Relaxed structures: Fm-3m Rh(111) on Pm-3m LaZn(111)

4 cells of Rh(111) on 1 of LaZn(111), with [01-1] along [10-1]; the film is strained by −1.5% and −1.5% in the plane and +1.0% along its normal. The learned potential PET-MAD placed the film on the substrate, for up to three pairs of terminations. DFT then relaxed up to 6 Å on each side of the interface, with the rest of the substrate held and the rest of the film rigid, and the same atoms of each slab alone.

The interface (La6Rh24Zn6), relaxed in r2SCAN+rVV10:
36
Lattice="5.2841 0 0 -2.642 4.5761 0 0 0 38.4" pbc="T T F"
Zn -0.006 3.044 7.28
La 2.636 1.517 7.833
Zn 2.635 4.568 8.876
La -0.006 3.049 10.182
Zn 2.642 1.527 11.096
La 0 0 12.216
Zn 0 3.051 13.295
La 2.639 1.527 14.504
Zn 5.278 0.004 15.142
La -0.008 3.056 16.958
Zn 2.633 1.532 17.911
La 5.278 0.004 18.038
Rh -1.295 2.281 19.99
Rh 0.019 4.557 19.988
Rh 1.338 2.278 20.05
Rh -2.622 4.564 20.419
Rh 0.003 3.049 22.267
Rh 1.354 0.772 22.449
Rh 3.944 0.773 22.434
Rh 2.65 3.017 22.45
Rh 0.01 1.527 24.586
Rh 2.656 1.518 24.624
Rh -1.308 3.806 24.596
Rh 1.325 3.804 24.586
Rh -1.31 2.282 26.809
Rh 1.332 2.282 26.809
Rh -2.631 4.57 26.809
Rh 0.011 4.57 26.809
Rh 1.336 0.749 28.989
Rh 3.978 0.749 28.989
Rh 0.015 3.038 28.989
Rh 2.657 3.038 28.989
Rh 0.014 1.514 31.154
Rh 2.655 1.514 31.154
Rh -1.308 3.802 31.154
Rh 1.335 3.802 31.154

The strained slab of Fm-3m Rh(111) alone (Rh24), relaxed in r2SCAN+rVV10:
24
Lattice="5.2841 0 0 -2.642 4.5761 0 0 0 24" pbc="T T F"
Rh -1.31 2.28 6.546
Rh 1.331 2.279 6.547
Rh -2.632 4.566 6.548
Rh 0.01 4.569 6.548
Rh 1.33 0.756 8.711
Rh 3.971 0.756 8.711
Rh 0.008 3.043 8.71
Rh 2.65 3.045 8.71
Rh 0.008 1.52 10.893
Rh 2.651 1.521 10.892
Rh -1.313 3.809 10.893
Rh 1.329 3.808 10.893
Rh -1.313 2.284 13.109
Rh 1.329 2.284 13.109
Rh -2.634 4.572 13.109
Rh 0.008 4.572 13.109
Rh 1.333 0.751 15.289
Rh 3.975 0.751 15.289
Rh 0.012 3.039 15.289
Rh 2.654 3.039 15.289
Rh 0.011 1.516 17.454
Rh 2.653 1.516 17.454
Rh -1.31 3.804 17.454
Rh 1.332 3.804 17.454

The interface (La6Rh24Zn6), relaxed in r2SCAN+rVV10:
36
Lattice="5.2841 0 0 -2.642 4.5761 0 0 0 38.4" pbc="T T F"
La 2.635 4.564 7.083
Zn -0.006 3.041 7.976
La 2.64 1.522 9.091
Zn 2.639 4.576 10.116
La -0.007 3.049 11.22
Zn 2.642 1.525 12.269
La 0 0 13.348
Zn 0.01 3.066 14.391
La 2.655 1.534 15.351
La 0.05 3.134 17.949
Zn 0.051 0.087 18.169
Zn 2.695 1.61 18.349
Rh 1.358 0.845 20.334
Rh 4.031 0.843 20.33
Rh 2.693 3.156 20.329
Rh 0.053 3.14 20.492
Rh 2.691 1.618 22.547
Rh 0.052 1.607 22.62
Rh -1.278 3.909 22.619
Rh 1.381 3.908 22.62
Rh 0.054 0.09 24.798
Rh 2.697 0.093 24.785
Rh -1.268 2.376 24.785
Rh 1.379 2.376 24.787
Rh 1.379 0.851 27
Rh 4.021 0.851 27
Rh 0.058 3.139 27
Rh 2.7 3.139 27
Rh 0.062 1.606 29.18
Rh 2.704 1.606 29.18
Rh -1.259 3.894 29.18
Rh 1.383 3.894 29.18
Rh 0.061 0.083 31.344
Rh 2.703 0.083 31.344
Rh -1.26 2.371 31.344
Rh 1.382 2.371 31.344
